Relaxed surfaces of Ca2SeI2 (R-3m)

Miller indices refer to the conventional cell with roughly a = 4.4 Å, c = 32.4 Å. A slab's termination, or an adsorbate's site, needn't be the most stable one. Unless it was free, the lattice is the bulk crystal's, which may come from another functional.

A (0001) slab (2 Ca, 2 I and 1 Se atoms), relaxed in r2SCAN+rVV10:
5
Lattice="4.3128 0 0 -2.1564 3.735 0 0 0 22.0411" pbc="T T F"
I 0 0 7.51
Ca 2.156 1.245 9.352
Se 0 2.49 11.021
Ca 0 0 12.689
I 2.156 1.245 14.531

A (0001) slab (4 Ca, 4 I and 2 Se atoms), relaxed in r2SCAN+rVV10 with the first 6 atoms held:
10
Lattice="4.3128 0 0 -2.1564 3.735 0 0 0 32.5214" pbc="T T F"
Se 0 2.49 11.021
Ca 0 0 12.689
I 2.156 1.245 14.531
I 0 2.49 17.99
Ca 0 0 19.833
Se 2.156 1.245 21.501
I 0 0 7.51
Ca 2.156 1.245 9.352
Ca 0 2.49 23.169
I 0 0 25.011
